Relaxed point defects in MnNTa (P4/nmm)

Each is one defect in a periodic cell, named by the atoms that it adds and removes. Nearby atoms may have rearranged, and its site needn't be the most stable one. Unless it was free, the lattice is the bulk crystal's, which may come from another functional.

One N vacancy (Mn36N35Ta36, net moment 1.2 μB), relaxed in r2SCAN:
107
Lattice="0 9.1172 0 9.1172 0 0 0 0 -15.05" pbc="T T T"
Mn 0.76 0.76 -14.353
Mn 3.776 0.76 -14.363
Mn 6.861 0.76 -14.363
Mn 0.76 3.776 -14.363
Mn 3.774 3.774 -14.357
Mn 6.862 3.774 -14.357
Mn 0.76 6.861 -14.363
Mn 3.774 6.862 -14.357
Mn 6.862 6.862 -14.357
Ta 5.318 2.271 -12.585
Ta 2.271 5.318 -12.585
Ta 5.318 5.318 -12.609
Ta 8.365 5.318 -12.585
Ta 5.318 8.365 -12.585
Ta 2.26 2.26 -12.518
Ta 8.376 2.26 -12.518
Ta 2.26 8.376 -12.518
Ta 8.376 8.376 -12.518
N 3.822 0.76 -12.222
N 6.815 0.76 -12.222
N 0.76 3.822 -12.222
N 3.809 3.809 -12.226
N 6.828 3.809 -12.226
N 0.76 6.815 -12.222
N 3.809 6.828 -12.226
N 6.828 6.828 -12.226
Ta 0.76 0.76 -10.379
N 2.292 2.292 -10.309
N 5.318 2.284 -10.315
N 8.345 2.292 -10.309
N 2.284 5.318 -10.315
N 5.318 5.318 -10.311
N 8.353 5.318 -10.315
N 2.292 8.345 -10.309
N 8.345 8.345 -10.309
N 5.318 8.353 -10.315
Ta 3.805 0.76 -9.975
Ta 6.832 0.76 -9.975
Ta 0.76 3.805 -9.975
Ta 3.799 3.799 -9.985
Ta 6.837 3.799 -9.985
Ta 0.76 6.832 -9.975
Ta 3.799 6.837 -9.985
Ta 6.837 6.837 -9.985
Mn 2.243 2.243 -8.246
Mn 8.394 2.243 -8.246
Mn 5.318 2.273 -8.209
Mn 2.273 5.318 -8.209
Mn 5.318 5.318 -8.194
Mn 8.363 5.318 -8.209
Mn 2.243 8.394 -8.246
Mn 5.318 8.363 -8.209
Mn 8.394 8.394 -8.246
Mn 3.775 3.775 -6.853
Mn 6.862 3.775 -6.853
Mn 3.775 6.862 -6.853
Mn 6.862 6.862 -6.853
Mn 0.76 0.76 -6.826
Mn 3.788 0.76 -6.845
Mn 6.849 0.76 -6.845
Mn 0.76 3.788 -6.845
Mn 0.76 6.849 -6.845
Ta 2.279 2.279 -5.063
Ta 5.318 2.279 -5.074
Ta 8.358 2.279 -5.063
Ta 2.279 5.318 -5.074
Ta 5.318 5.318 -5.091
Ta 8.358 5.318 -5.074
Ta 2.279 8.358 -5.063
Ta 5.318 8.358 -5.074
Ta 8.358 8.358 -5.063
N 0.76 0.76 -4.713
N 3.8 0.76 -4.721
N 6.836 0.76 -4.721
N 0.76 3.8 -4.721
N 3.801 3.801 -4.728
N 6.836 3.801 -4.728
N 0.76 6.836 -4.721
N 3.801 6.836 -4.728
N 6.836 6.836 -4.728
N 2.282 2.282 -2.805
N 5.318 2.281 -2.808
N 8.355 2.282 -2.805
N 2.281 5.318 -2.808
N 5.318 5.318 -2.818
N 8.356 5.318 -2.808
N 2.282 8.355 -2.805
N 5.318 8.356 -2.808
N 8.355 8.355 -2.805
Ta 0.76 0.76 -2.477
Ta 3.801 0.76 -2.465
Ta 6.835 0.76 -2.465
Ta 0.76 3.801 -2.465
Ta 3.801 3.801 -2.463
Ta 6.835 3.801 -2.463
Ta 0.76 6.835 -2.465
Ta 3.801 6.835 -2.463
Ta 6.835 6.835 -2.463
Mn 2.27 2.27 -0.701
Mn 5.318 2.278 -0.686
Mn 8.367 2.27 -0.701
Mn 2.278 5.318 -0.686
Mn 5.318 5.318 -0.676
Mn 8.359 5.318 -0.686
Mn 2.27 8.367 -0.701
Mn 5.318 8.359 -0.686
Mn 8.367 8.367 -0.701
